Relaxed structures from a DFT study of these cases:
- (cyclopentadienyl)tris(dimethylamido)hafnium adsorbed on a full inhibitor layer of 1,3-dimethylimidazol-2-ylidene (bound by IMe + H* → C5H9N2*; 0.7 per nm²) on amorphous SiO2 with 4.1 OH per nm²
- the reaction O-H* + HfCp(NMe2)3 → O-Hf(C5H5)(NMe2)2* + HNMe2 (HfCp(NMe2)3 = (cyclopentadienyl)tris(dimethylamido)hafnium) at a full inhibitor layer of 1,3-dimethylimidazol-2-ylidene (bound by IMe + H* → C5H9N2*; 0.7 per nm²) on amorphous SiO2 with 4.1 OH per nm²

They can include metastable forms and reference structures, such as a clean host or a free molecule. Learned potentials proposed many of the starting structures, and made any amorphous part.

A slab (C16H43HfN5O60Si29), relaxed in r2SCAN+rVV10 with the first 34 atoms held:
154
Lattice="12.0481 0 0 -0.1842 12.0409 0 0 0 30" pbc="T T F"
H 6.495 8.504 6
H 1.397 2.37 6.221
H 5.891 4.253 6.189
H 11.44 11.547 6.236
O 0.269 11.591 6.618
O 0.771 2.226 6.933
O 8.161 3.645 7.092
H 10.633 4.226 7.212
Si 6.606 3.958 7.436
Si 6.571 8.685 7.449
Si 0.771 0.764 7.654
O 7.192 10.182 7.744
H 2.94 4.14 7.884
Si 9.444 3.98 8.027
O 5.941 2.668 8.148
O 7.549 7.546 8.092
O 5.076 8.57 8.086
O 2.237 0.405 8.21
O 6.488 5.182 8.481
O 9.145 0.083 8.704
O 11.695 0.874 8.784
O 9.067 5.368 8.81
O 3.884 10.753 8.875
O 9.703 2.679 8.951
Si 7.654 6.183 8.968
Si 7.948 10.878 9.001
Si 3.326 0.06 9.346
Si 10.2 1.178 9.301
Si 4.285 9.267 9.312
O 8.806 9.659 9.647
O 2.968 8.441 9.835
O 6.863 11.426 10.101
O 5.329 9.28 10.562
O 2.308 11.819 10.685
Si 3.022 4.292 9.33
O 3.026 5.889 9.459
O 4.47 1.164 9.66
Si 5.373 2.51 9.671
O 4.388 3.743 9.996
O 1.811 3.596 10.158
O 7.296 6.437 10.522
Si 2.848 7.018 10.567
O 6.534 2.612 10.81
O 10.356 1.095 10.901
Si 9.192 9.469 11.215
O 1.401 6.778 11.262
O 10.676 10 11.498
O 11.733 3.269 11.557
O 4.129 7.025 11.583
Si 1.297 3.311 11.669
O 8.997 7.953 11.707
Si 7.109 11.489 11.707
O 9.046 3.171 11.788
Si 10.454 2.354 11.929
Si 4.965 8.4 11.908
O 7.979 0.853 12.037
Si 7.613 2.424 12.019
Si 7.655 7.074 11.956
Si 2.007 0.285 12.14
O 8.165 10.345 12.104
O 1.969 1.924 12.228
O 0.324 11.807 12.361
O 6.4 7.979 12.503
O 1.696 4.579 12.645
Si 1.157 6.128 12.734
O 5.866 11.329 12.731
O 3.967 9.252 12.845
Si 11.409 10.602 12.806
O 7.933 5.987 13.1
H 4.504 4.884 13.284
O 11.704 6.161 13.334
O 2.756 11.62 13.27
O 10.738 1.82 13.415
O 0.238 9.356 13.355
O 7.099 2.752 13.51
O 1.958 7.19 13.69
O 10.339 11.245 13.859
Si 3.373 10.276 13.95
H 4.099 3.36 14.114
C 4.533 4.349 14.234
Si 1.155 8.467 14.348
Si 5.965 11.304 14.386
Si 10.285 0.709 14.499
H 8.022 10.424 14.516
H 5.558 4.247 14.581
Si 8.296 6.271 14.678
O 9.681 7.147 14.703
O 8.737 0.997 14.839
Si 11.186 6.588 14.848
O 6.217 0.758 14.948
Si 7.363 1.917 14.928
O 2.297 9.479 14.884
O 7.14 10.288 14.883
O 4.583 10.669 14.928
N 3.764 5.076 15.238
H 7.127 8.131 15.175
O 7.115 7.177 15.348
H 2.01 3.847 15.437
O 8.592 4.908 15.434
O 0.138 7.773 15.404
H 5.12 6.694 15.625
O 11.24 0.824 15.794
H 7.971 4.133 15.774
C 2.54 4.727 15.757
C 4.17 6.208 15.809
H 10.382 4.912 15.937
O 11.262 5.336 15.867
O 7.305 2.931 16.133
H 4.1 2.102 16.358
H 10.851 0.913 16.671
C 2.209 5.68 16.668
N 3.236 6.595 16.68
H 4.411 11.909 17.025
H 4.061 8.452 17.134
H 8.554 0.283 17.228
H 9.91 2.632 17.336
H 4.715 3.457 17.316
H 1.326 5.793 17.271
C 4.396 2.406 17.38
C 3.333 7.759 17.55
H 2.361 8.246 17.597
H 8.509 6.459 17.688
H 6.157 6.555 17.783
N 5.454 1.578 17.894
C 5.051 0.201 17.967
H 3.486 2.39 18.007
C 8.716 0.897 18.102
H 9.376 4.984 18.112
C 9.44 2.117 18.163
H 5.724 11.594 18.167
N 7.283 4.865 18.359
C 8.523 5.607 18.386
Hf 7.026 2.774 18.499
H 3.647 7.446 18.545
H 5.234 5.265 18.614
C 6.194 5.788 18.576
H 4.304 0.017 18.761
C 8.177 0.651 19.384
H 8.726 6.031 19.388
C 9.34 2.614 19.487
H 6.296 6.335 19.531
H 7.374 11.854 19.664
H 9.767 3.533 19.857
H 4.439 1.716 20.086
C 8.559 1.708 20.236
N 5.933 3.18 20.239
C 4.909 2.352 20.832
H 7.265 4.684 20.865
H 8.28 1.819 21.272
H 4.125 2.966 21.306
C 6.457 4.064 21.257
H 5.307 1.697 21.631
H 5.677 4.733 21.657
H 6.853 3.506 22.125

A slab (C16H43HfN5O60Si29), relaxed in r2SCAN+rVV10 with the first 34 atoms held:
154
Lattice="12.0481 0 0 -0.1842 12.0409 0 0 0 30" pbc="T T F"
H 6.495 8.504 6
H 1.397 2.37 6.221
H 5.891 4.253 6.189
H 11.44 11.547 6.236
O 0.269 11.591 6.618
O 0.771 2.226 6.933
O 8.161 3.645 7.092
H 10.633 4.226 7.212
Si 6.606 3.958 7.436
Si 6.571 8.685 7.449
Si 0.771 0.764 7.654
O 7.192 10.182 7.744
H 2.94 4.14 7.884
Si 9.444 3.98 8.027
O 5.941 2.668 8.148
O 7.549 7.546 8.092
O 5.076 8.57 8.086
O 2.237 0.405 8.21
O 6.488 5.182 8.481
O 9.145 0.083 8.704
O 11.695 0.874 8.784
O 9.067 5.368 8.81
O 3.884 10.753 8.875
O 9.703 2.679 8.951
Si 7.654 6.183 8.968
Si 7.948 10.878 9.001
Si 3.326 0.06 9.346
Si 10.2 1.178 9.301
Si 4.285 9.267 9.312
O 8.806 9.659 9.647
O 2.968 8.441 9.835
O 6.863 11.426 10.101
O 5.329 9.28 10.562
O 2.308 11.819 10.685
Si 3.026 4.3 9.33
O 3.038 5.896 9.46
O 4.469 1.162 9.661
Si 5.367 2.509 9.663
O 4.387 3.74 9.998
O 1.81 3.61 10.155
O 7.304 6.433 10.526
Si 2.858 7.021 10.573
O 6.547 2.603 10.777
O 10.361 1.1 10.902
Si 9.184 9.463 11.22
O 1.412 6.774 11.268
O 11.731 3.285 11.542
O 10.66 10.013 11.515
O 4.134 7.034 11.591
Si 1.293 3.324 11.663
O 9.002 7.947 11.708
Si 7.107 11.492 11.705
O 9.047 3.179 11.771
Si 10.457 2.367 11.919
Si 4.978 8.4 11.915
O 7.99 0.853 12.032
Si 7.619 2.425 11.981
Si 7.667 7.054 11.971
Si 1.998 0.288 12.134
O 8.148 10.337 12.109
O 1.959 1.929 12.217
O 0.316 11.814 12.36
O 6.413 7.975 12.509
O 1.693 4.577 12.656
Si 1.164 6.133 12.744
O 5.86 11.361 12.732
Si 11.4 10.614 12.819
O 3.997 9.266 12.865
O 7.947 5.97 13.113
O 11.71 6.169 13.335
O 2.748 11.627 13.268
O 10.739 1.842 13.408
O 0.234 9.371 13.368
O 7.063 2.756 13.456
O 1.963 7.197 13.701
O 10.341 11.274 13.876
H 4.842 3.627 14.035
Si 3.371 10.287 13.953
H 3.171 3.015 14.077
Si 1.15 8.47 14.355
Si 5.953 11.316 14.384
Si 10.289 0.742 14.503
H 7.987 10.365 14.465
C 4.013 3.344 14.679
Si 8.325 6.212 14.711
O 9.675 7.169 14.686
O 8.742 1.069 14.849
Si 11.172 6.596 14.846
Si 7.347 1.94 14.865
O 2.297 9.485 14.885
O 7.118 10.296 14.879
O 4.561 10.72 14.944
O 6.223 0.769 14.963
H 7.032 8.018 15.075
H 4.334 2.548 15.35
O 7.11 7.103 15.377
O 0.133 7.776 15.408
N 3.603 4.503 15.46
O 8.612 4.883 15.496
H 5.414 5.688 15.473
O 11.225 0.83 15.813
C 4.392 5.528 15.784
H 7.732 3.831 15.887
H 1.556 3.996 15.909
H 10.305 4.949 15.892
O 11.222 5.338 15.856
C 2.372 4.684 16.049
O 7.177 2.959 16.07
H 10.871 1.232 16.616
N 3.7 6.359 16.566
C 2.433 5.853 16.742
H 3.677 8.446 16.739
H 5.277 7.668 16.874
H 4.664 1.151 17.027
C 4.225 7.593 17.139
H 9.335 3.082 17.286
H 1.678 6.369 17.308
H 8.816 0.444 17.441
H 5.895 11.282 17.482
H 6.552 5.493 17.741
H 8.175 4.899 18.028
C 4.738 1.471 18.077
H 4.703 2.563 18.103
C 9.164 1.074 18.247
C 9.439 2.465 18.165
H 4.122 7.553 18.222
C 7.257 5.19 18.532
C 5.886 11.592 18.538
H 3.849 1.083 18.599
N 5.963 0.985 18.678
H 5.035 11.078 19.017
H 6.798 11.215 19.006
H 7.462 6.088 19.139
N 6.716 4.121 19.338
H 4.729 4.845 19.264
C 9.8 2.914 19.459
C 9.362 0.673 19.589
Hf 7.332 2.185 19.592
H 10.046 3.932 19.726
C 5.505 4.566 20
H 9.045 11.715 19.981
C 9.748 1.81 20.337
H 5.093 3.782 20.638
H 5.689 5.455 20.624
H 5.373 0.344 21.258
H 9.955 1.827 21.397
N 6.742 1.902 21.525
C 5.838 0.913 22.064
H 7.99 3.471 22.16
C 7.339 2.696 22.577
H 6.351 0.205 22.736
H 5.035 1.384 22.654
H 6.569 3.206 23.178
H 7.941 2.087 23.272

A slab (C5H20N2O60Si29), relaxed in r2SCAN+rVV10 with the first 34 atoms held:
116
Lattice="12.0481 0 0 -0.1842 12.0409 0 0 0 25" pbc="T T F"
H 6.495 8.504 6
H 1.397 2.37 6.221
H 5.891 4.253 6.189
H 11.44 11.547 6.235
O 0.269 11.591 6.618
O 0.771 2.226 6.933
O 8.161 3.645 7.092
H 10.633 4.226 7.212
Si 6.606 3.958 7.436
Si 6.571 8.685 7.449
Si 0.771 0.764 7.654
O 7.192 10.182 7.744
H 2.94 4.14 7.884
Si 9.444 3.98 8.027
O 5.941 2.668 8.148
O 7.549 7.546 8.092
O 5.076 8.57 8.086
O 2.237 0.405 8.21
O 6.488 5.182 8.481
O 9.145 0.083 8.704
O 11.695 0.874 8.784
O 9.067 5.368 8.81
O 3.884 10.753 8.875
O 9.703 2.679 8.951
Si 7.654 6.183 8.968
Si 7.948 10.878 9.001
Si 3.326 0.06 9.347
Si 10.2 1.178 9.301
Si 4.285 9.267 9.312
O 8.806 9.659 9.647
O 2.968 8.441 9.835
O 6.863 11.426 10.101
O 5.329 9.28 10.562
O 2.308 11.819 10.685
Si 3.024 4.296 9.33
O 3.032 5.892 9.464
O 4.469 1.164 9.659
Si 5.37 2.51 9.666
O 4.388 3.742 9.997
O 1.813 3.597 10.154
O 7.31 6.423 10.53
Si 2.848 7.022 10.572
O 6.541 2.611 10.789
O 10.37 1.101 10.899
Si 9.183 9.462 11.219
O 1.399 6.778 11.261
O 10.664 10.004 11.505
O 11.737 3.283 11.553
O 4.123 7.034 11.593
Si 1.3 3.317 11.666
O 8.999 7.946 11.704
Si 7.111 11.495 11.708
O 9.053 3.184 11.762
Si 10.459 2.366 11.916
Si 4.974 8.4 11.912
O 8.006 0.856 12.002
Si 7.628 2.424 11.984
Si 7.665 7.055 11.975
Si 2.003 0.288 12.136
O 8.153 10.34 12.108
O 1.965 1.926 12.225
O 0.322 11.807 12.35
O 6.409 7.977 12.497
O 1.701 4.581 12.643
Si 1.156 6.131 12.736
O 5.872 11.383 12.747
Si 11.421 10.592 12.801
O 4.001 9.268 12.865
O 7.931 5.995 13.142
H 4.309 4.593 13.225
O 11.708 6.168 13.338
O 0.261 9.349 13.333
O 2.749 11.622 13.268
O 10.73 1.829 13.405
O 7.102 2.737 13.472
O 1.972 7.187 13.687
O 10.38 11.234 13.885
Si 3.377 10.287 13.955
C 4.628 4.303 14.226
Si 1.164 8.462 14.342
H 4.466 3.237 14.376
H 5.683 4.523 14.361
Si 5.954 11.339 14.403
Si 10.294 0.7 14.477
H 8.009 10.458 14.583
Si 8.301 6.307 14.737
O 9.679 7.226 14.668
O 8.737 0.965 14.792
Si 11.158 6.612 14.842
Si 7.394 1.914 14.879
O 2.303 9.479 14.882
O 7.11 10.304 14.894
O 4.563 10.723 14.947
O 6.221 0.789 14.99
H 7.123 8.208 15.105
N 3.86 5.041 15.222
O 7.115 7.271 15.346
H 2.085 3.838 15.374
O 0.149 7.774 15.401
O 8.553 5.005 15.57
H 5.218 6.664 15.614
C 2.614 4.714 15.704
O 11.211 0.796 15.807
C 4.257 6.183 15.781
H 7.833 3.83 15.927
H 10.223 5.027 15.925
O 11.166 5.36 15.858
O 7.357 2.913 16.101
H 11.036 1.523 16.409
C 2.258 5.69 16.581
N 3.293 6.597 16.608
H 4.11 8.462 17.037
H 1.351 5.826 17.143
C 3.365 7.785 17.447
H 2.396 8.279 17.443
H 3.636 7.502 18.464

A slab (C5H20N2O60Si29), relaxed in r2SCAN+rVV10 with the first 34 atoms held:
116
Lattice="12.0481 0 0 -0.1842 12.0409 0 0 0 25" pbc="T T F"
H 6.495 8.504 6
H 1.397 2.37 6.221
H 5.891 4.253 6.189
H 11.44 11.547 6.235
O 0.269 11.591 6.618
O 0.771 2.226 6.933
O 8.161 3.645 7.092
H 10.633 4.226 7.212
Si 6.606 3.958 7.436
Si 6.571 8.685 7.449
Si 0.771 0.764 7.654
O 7.192 10.182 7.744
H 2.94 4.14 7.884
Si 9.444 3.98 8.027
O 5.941 2.668 8.148
O 7.549 7.546 8.092
O 5.076 8.57 8.086
O 2.237 0.405 8.21
O 6.488 5.182 8.481
O 9.145 0.083 8.704
O 11.695 0.874 8.784
O 9.067 5.368 8.81
O 3.884 10.753 8.875
O 9.703 2.679 8.951
Si 7.654 6.183 8.968
Si 7.948 10.878 9.001
Si 3.326 0.06 9.347
Si 10.2 1.178 9.301
Si 4.285 9.267 9.312
O 8.806 9.659 9.647
O 2.968 8.441 9.835
O 6.863 11.426 10.101
O 5.329 9.28 10.562
O 2.308 11.819 10.685
Si 3.02 4.294 9.331
O 3.025 5.89 9.469
O 4.47 1.164 9.661
Si 5.367 2.512 9.665
O 4.386 3.743 9.994
O 1.811 3.593 10.154
O 7.307 6.418 10.532
Si 2.847 7.022 10.573
O 6.54 2.618 10.787
O 10.371 1.104 10.899
Si 9.18 9.459 11.221
O 1.402 6.789 11.272
O 10.665 9.984 11.517
O 11.738 3.288 11.558
O 4.121 7.037 11.596
Si 1.302 3.316 11.669
O 8.993 7.943 11.704
Si 7.114 11.499 11.707
O 9.053 3.19 11.757
Si 10.459 2.371 11.913
Si 4.977 8.401 11.91
O 8.006 0.862 11.994
Si 7.628 2.429 11.977
Si 7.661 7.052 11.975
Si 1.99 0.286 12.13
O 8.152 10.342 12.108
O 1.957 1.921 12.222
O 0.309 11.802 12.339
O 6.407 7.977 12.497
O 1.712 4.581 12.639
Si 1.16 6.122 12.738
Si 11.425 10.582 12.807
O 5.875 11.395 12.751
O 4.01 9.262 12.878
O 7.92 5.998 13.152
O 11.713 6.162 13.334
O 0.282 9.352 13.345
O 2.726 11.609 13.265
O 10.719 1.831 13.403
O 7.11 2.741 13.47
O 1.977 7.169 13.706
H 4.082 5.247 13.762
O 10.388 11.222 13.895
Si 3.368 10.288 13.953
H 5.694 4.558 14.081
Si 1.162 8.448 14.359
Si 5.942 11.362 14.405
Si 10.3 0.694 14.47
C 4.694 4.711 14.483
H 4.241 3.747 14.708
Si 8.285 6.343 14.742
O 9.689 7.212 14.664
H 8.002 10.528 14.692
O 8.731 0.928 14.771
Si 11.161 6.589 14.842
Si 7.413 1.911 14.87
O 2.32 9.454 14.893
O 7.088 10.325 14.921
O 4.549 10.746 14.943
O 6.218 0.809 15.001
H 7.142 8.273 15.032
H 3.883 7.335 15.055
O 7.148 7.356 15.34
O 0.144 7.754 15.404
O 8.487 5.049 15.609
N 4.783 5.504 15.702
O 11.215 0.802 15.799
O 11.153 5.323 15.836
C 4.387 6.769 15.819
H 7.892 3.887 15.878
H 10.214 5.017 15.936
O 7.435 2.918 16.084
H 11.195 1.633 16.28
C 5.41 5.122 16.863
H 5.869 4.15 16.958
N 4.717 7.204 17.033
H 3.763 9.055 16.972
H 5.512 9.117 17.275
C 4.589 8.578 17.492
C 5.369 6.193 17.697
H 4.399 8.576 18.563
H 5.764 6.33 18.688

A slab (C5H20N2O60Si29), relaxed in r2SCAN+rVV10 with the first 34 atoms held:
116
Lattice="12.0481 0 0 -0.1842 12.0409 0 0 0 25" pbc="T T F"
H 6.495 8.504 6
H 1.397 2.37 6.221
H 5.891 4.253 6.189
H 11.44 11.547 6.235
O 0.269 11.591 6.618
O 0.771 2.226 6.933
O 8.161 3.645 7.092
H 10.633 4.226 7.212
Si 6.606 3.958 7.436
Si 6.571 8.685 7.449
Si 0.771 0.764 7.654
O 7.192 10.182 7.744
H 2.94 4.14 7.884
Si 9.444 3.98 8.027
O 5.941 2.668 8.148
O 7.549 7.546 8.092
O 5.076 8.57 8.086
O 2.237 0.405 8.21
O 6.488 5.182 8.481
O 9.145 0.083 8.704
O 11.695 0.874 8.784
O 9.067 5.368 8.81
O 3.884 10.753 8.875
O 9.703 2.679 8.951
Si 7.654 6.183 8.968
Si 7.948 10.878 9.001
Si 3.326 0.06 9.347
Si 10.2 1.178 9.301
Si 4.285 9.267 9.312
O 8.806 9.659 9.647
O 2.968 8.441 9.835
O 6.863 11.426 10.101
O 5.329 9.28 10.562
O 2.308 11.819 10.685
Si 3.021 4.294 9.331
O 3.027 5.89 9.468
O 4.47 1.163 9.66
Si 5.368 2.511 9.666
O 4.387 3.743 9.995
O 1.81 3.594 10.154
O 7.307 6.419 10.531
Si 2.847 7.022 10.573
O 6.54 2.615 10.79
O 10.371 1.102 10.899
Si 9.181 9.458 11.22
O 1.403 6.788 11.273
O 10.667 9.986 11.509
O 11.738 3.286 11.557
O 4.123 7.038 11.595
Si 1.302 3.317 11.669
O 8.995 7.942 11.704
Si 7.114 11.496 11.707
O 9.054 3.186 11.761
Si 10.46 2.368 11.915
Si 4.977 8.402 11.91
O 8.006 0.858 11.999
Si 7.629 2.425 11.981
Si 7.662 7.051 11.976
Si 1.993 0.287 12.131
O 8.153 10.339 12.107
O 1.959 1.921 12.219
O 0.313 11.801 12.343
O 6.408 7.977 12.498
O 1.712 4.58 12.64
Si 1.161 6.122 12.739
Si 11.425 10.58 12.802
O 5.874 11.388 12.75
O 4.008 9.26 12.879
O 7.918 5.997 13.151
O 11.713 6.16 13.334
O 0.278 9.348 13.339
O 2.733 11.612 13.263
O 10.725 1.827 13.404
O 7.111 2.736 13.475
H 4.231 5.39 13.645
O 1.976 7.171 13.707
O 10.381 11.218 13.886
Si 3.368 10.29 13.953
H 5.65 4.425 14.119
C 4.655 4.753 14.417
Si 1.159 8.449 14.358
Si 5.946 11.352 14.404
Si 10.306 0.689 14.471
H 4.013 3.887 14.573
Si 8.284 6.335 14.743
O 9.687 7.207 14.664
H 8.004 10.496 14.653
O 8.743 0.936 14.783
Si 11.161 6.588 14.842
Si 7.416 1.906 14.876
O 2.313 9.462 14.89
O 7.093 10.312 14.911
O 4.552 10.74 14.943
O 6.228 0.797 15.002
H 3.897 7.382 15.04
H 7.141 8.263 15.042
O 7.147 7.345 15.346
O 0.141 7.756 15.401
O 8.491 5.038 15.604
N 4.759 5.521 15.65
O 11.233 0.777 15.793
O 11.156 5.323 15.837
C 4.382 6.788 15.795
H 7.885 3.881 15.883
H 10.219 5.011 15.935
O 7.423 2.916 16.089
H 11.219 1.6 16.287
C 5.361 5.097 16.811
H 5.806 4.117 16.887
H 3.829 9.074 16.944
N 4.7 7.186 17.025
H 5.545 9.055 17.4
C 4.587 8.549 17.518
C 5.324 6.147 17.672
H 4.302 8.524 18.568
H 5.705 6.25 18.672

A slab (C16H43HfN5O60Si29), relaxed in r2SCAN+rVV10 with the first 34 atoms held:
154
Lattice="12.0481 0 0 -0.1842 12.0409 0 0 0 30" pbc="T T F"
H 6.495 8.504 6
H 1.397 2.37 6.221
H 5.891 4.253 6.189
H 11.44 11.547 6.235
O 0.269 11.591 6.618
O 0.771 2.226 6.933
O 8.161 3.645 7.092
H 10.633 4.226 7.212
Si 6.606 3.958 7.436
Si 6.571 8.685 7.449
Si 0.771 0.764 7.654
O 7.192 10.182 7.744
H 2.94 4.14 7.884
Si 9.444 3.98 8.027
O 5.941 2.668 8.148
O 7.549 7.546 8.092
O 5.076 8.57 8.086
O 2.237 0.405 8.21
O 6.488 5.182 8.481
O 9.145 0.083 8.704
O 11.695 0.874 8.784
O 9.067 5.368 8.81
O 3.884 10.753 8.875
O 9.703 2.679 8.951
Si 7.654 6.183 8.968
Si 7.948 10.878 9.001
Si 3.326 0.06 9.346
Si 10.2 1.178 9.301
Si 4.285 9.267 9.312
O 8.806 9.659 9.647
O 2.968 8.441 9.835
O 6.863 11.426 10.101
O 5.329 9.28 10.562
O 2.308 11.819 10.685
Si 3.021 4.292 9.33
O 3.017 5.888 9.468
O 4.469 1.163 9.661
Si 5.369 2.511 9.664
O 4.388 3.743 9.994
O 1.81 3.589 10.149
O 7.312 6.419 10.532
Si 2.844 7.021 10.572
O 6.551 2.611 10.775
O 10.368 1.099 10.902
Si 9.171 9.467 11.227
O 1.394 6.8 11.268
O 11.737 3.276 11.556
O 4.121 7.031 11.591
O 10.637 10.028 11.552
Si 1.299 3.316 11.663
O 9.002 7.946 11.701
Si 7.101 11.499 11.708
O 9.058 3.177 11.773
Si 10.463 2.354 11.936
Si 4.984 8.388 11.904
O 7.997 0.855 12.01
Si 7.628 2.425 11.977
Si 7.672 7.05 11.974
Si 1.984 0.289 12.121
O 8.124 10.329 12.113
O 1.964 1.923 12.215
O 0.304 11.821 12.36
O 6.414 7.972 12.494
O 1.698 4.59 12.628
Si 1.147 6.128 12.731
O 5.852 11.394 12.743
Si 11.387 10.631 12.847
O 4.02 9.244 12.881
O 7.932 6 13.151
O 2.729 11.594 13.241
O 11.702 6.176 13.339
O 10.746 1.843 13.429
O 0.242 9.387 13.379
O 7.081 2.751 13.455
O 1.961 7.184 13.696
Si 3.376 10.28 13.935
H 3.889 5.031 13.973
O 10.386 11.282 13.957
H 5.49 4.298 14.258
Si 1.146 8.458 14.344
Si 5.936 11.367 14.394
Si 10.33 0.776 14.586
H 7.993 10.51 14.612
C 4.517 4.517 14.696
Si 8.274 6.338 14.746
O 9.672 7.232 14.674
H 2.314 1.04 14.831
O 8.734 1.014 14.809
H 0.629 3.15 14.85
Si 11.144 6.608 14.845
Si 7.381 1.938 14.864
O 2.31 9.466 14.876
O 7.09 10.334 14.903
O 4.539 10.754 14.941
O 6.209 0.809 14.99
H 4.032 3.595 15.013
H 7.105 8.251 15.011
H 3.876 7.218 15.117
O 7.123 7.342 15.34
O 0.139 7.771 15.408
C 2.216 1.776 15.61
C 1.354 2.896 15.607
O 8.489 5.047 15.611
O 11.17 0.945 15.91
H 7.788 3.888 15.89
H 10.206 5.016 15.933
N 4.7 5.385 15.851
O 11.139 5.354 15.851
C 4.366 6.67 15.905
O 7.278 2.966 16.063
H 0.414 10.974 16.102
C 2.936 1.776 16.826
C 1.543 3.598 16.822
H 4.001 9.079 16.826
C 5.329 5.037 17.022
H 3.694 1.06 17.106
H 9.391 1.982 17.146
H 0.994 4.479 17.117
N 4.747 7.158 17.085
H 10.325 10.946 17.104
N 0.378 11.078 17.114
H 5.733 4.049 17.162
H 5.707 8.994 17.302
H 11.152 9.382 17.327
H 2.454 10.827 17.336
Hf 0.463 1.433 17.437
C 4.718 8.562 17.456
H 1.516 9.316 17.467
C 2.517 2.903 17.577
H 9.441 3.692 17.591
C 11.171 10.448 17.573
C 1.529 10.385 17.706
C 5.362 6.154 17.794
C 9.65 2.672 17.94
N 11.029 2.505 18.343
H 4.424 8.654 18.5
H 2.866 3.177 18.561
H 11.103 10.565 18.654
H 8.971 2.484 18.787
H 5.784 6.327 18.768
H 1.488 10.517 18.785
H 11.182 4.47 19.104
H 3.235 0.974 19.244
N 1.128 0.867 19.359
C 11.333 3.426 19.421
H 0.317 3.311 19.758
H 11.185 0.588 19.993
C 2.439 0.761 19.955
H 10.675 3.253 20.286
C 0.157 0.458 20.358
H 2.445 11.794 20.364
H 0.105 11.444 20.659
H 2.553 1.455 20.806
H 0.26 1.054 21.28

A slab (C14H36HfN4O60Si29), relaxed in r2SCAN+rVV10 with the first 34 atoms held:
144
Lattice="12.0481 0 0 -0.1842 12.0409 0 0 0 30" pbc="T T F"
H 6.495 8.504 6
H 1.397 2.37 6.221
H 5.891 4.253 6.189
H 11.44 11.547 6.235
O 0.269 11.591 6.618
O 0.771 2.226 6.933
O 8.161 3.645 7.092
H 10.633 4.226 7.212
Si 6.606 3.958 7.436
Si 6.571 8.685 7.449
Si 0.771 0.764 7.654
O 7.192 10.182 7.744
H 2.94 4.14 7.884
Si 9.444 3.98 8.027
O 5.941 2.668 8.148
O 7.549 7.546 8.092
O 5.076 8.57 8.086
O 2.237 0.405 8.21
O 6.488 5.182 8.481
O 9.145 0.083 8.704
O 11.695 0.874 8.784
O 9.067 5.368 8.81
O 3.884 10.753 8.875
O 9.703 2.679 8.951
Si 7.654 6.183 8.968
Si 7.948 10.878 9.001
Si 3.326 0.06 9.346
Si 10.2 1.178 9.301
Si 4.285 9.267 9.312
O 8.806 9.659 9.647
O 2.968 8.441 9.835
O 6.863 11.426 10.101
O 5.329 9.28 10.562
O 2.308 11.819 10.685
Si 3.023 4.298 9.33
O 3.03 5.894 9.472
O 4.469 1.164 9.661
Si 5.37 2.511 9.667
O 4.387 3.743 9.994
O 1.81 3.604 10.153
O 7.304 6.419 10.532
Si 2.845 7.024 10.577
O 6.535 2.614 10.799
O 10.367 1.098 10.898
Si 9.181 9.456 11.22
O 1.401 6.79 11.276
O 11.728 3.286 11.537
O 10.667 9.981 11.508
O 4.117 7.043 11.604
Si 1.288 3.323 11.661
O 8.993 7.939 11.702
Si 7.116 11.496 11.707
O 9.052 3.185 11.757
Si 10.456 2.363 11.915
Si 4.977 8.405 11.911
O 8.006 0.857 11.999
Si 7.63 2.424 11.986
Si 7.66 7.051 11.976
Si 1.987 0.29 12.126
O 8.15 10.335 12.106
O 1.951 1.927 12.212
O 0.308 11.807 12.335
O 6.407 7.979 12.499
O 1.683 4.581 12.647
Si 1.146 6.129 12.743
Si 11.416 10.589 12.801
O 5.876 11.391 12.752
O 4.01 9.271 12.877
O 7.911 5.997 13.154
O 11.696 6.185 13.336
O 0.287 9.364 13.334
O 2.726 11.626 13.27
O 10.735 1.831 13.398
O 7.126 2.732 13.486
H 4.092 5.223 13.642
O 1.965 7.172 13.714
Si 3.369 10.299 13.949
O 10.373 11.227 13.874
H 5.598 4.363 14.049
C 4.593 4.61 14.387
Si 1.16 8.462 14.354
Si 5.955 11.354 14.404
Si 10.337 0.706 14.496
H 1.88 2.155 14.632
H 4.022 3.699 14.563
H 8.004 10.482 14.639
Si 8.273 6.339 14.746
O 9.661 7.243 14.655
O 8.76 0.932 14.789
Si 11.136 6.629 14.836
Si 7.439 1.898 14.884
O 2.322 9.465 14.889
O 7.094 10.304 14.908
O 4.55 10.756 14.944
O 6.243 0.794 15.012
H 3.996 7.288 14.982
H 7.11 8.249 15.045
O 7.121 7.332 15.353
O 0.126 7.789 15.4
O 8.509 5.048 15.609
N 4.683 5.367 15.627
C 2.067 2.272 15.688
O 11.242 0.868 15.785
O 11.114 5.376 15.845
C 4.399 6.66 15.758
H 7.872 3.848 15.917
H 10.164 5.06 15.913
H 3.439 0.582 16.15
O 7.424 2.903 16.106
H 0.803 4.042 16.212
C 2.874 1.437 16.49
C 1.503 3.276 16.519
C 5.201 4.902 16.813
H 4.109 9.021 16.802
H 5.557 3.89 16.912
N 4.702 7.038 16.997
Hf 0.446 1.168 17.293
H 10.591 3.243 17.398
H 11.646 9.689 17.358
C 4.717 8.413 17.466
H 5.743 8.78 17.453
H 2.008 9.695 17.564
C 5.216 5.955 17.671
C 2.809 1.919 17.822
C 1.975 3.061 17.838
H 10.727 11.118 17.862
N 0.783 11.361 17.925
H 2.868 11.171 18.036
C 11.633 10.535 18.059
C 1.964 10.586 18.206
C 10.436 2.935 18.438
H 9.362 2.735 18.546
H 4.309 8.457 18.474
H 3.31 1.489 18.677
H 1.715 3.649 18.705
H 5.562 6.032 18.685
N 11.233 1.764 18.758
H 10.692 3.797 19.073
H 11.543 10.13 19.077
H 1.973 10.233 19.25
C 11.073 1.343 20.127
H 11.681 0.459 20.327
H 10.024 1.095 20.351
H 11.374 2.129 20.838
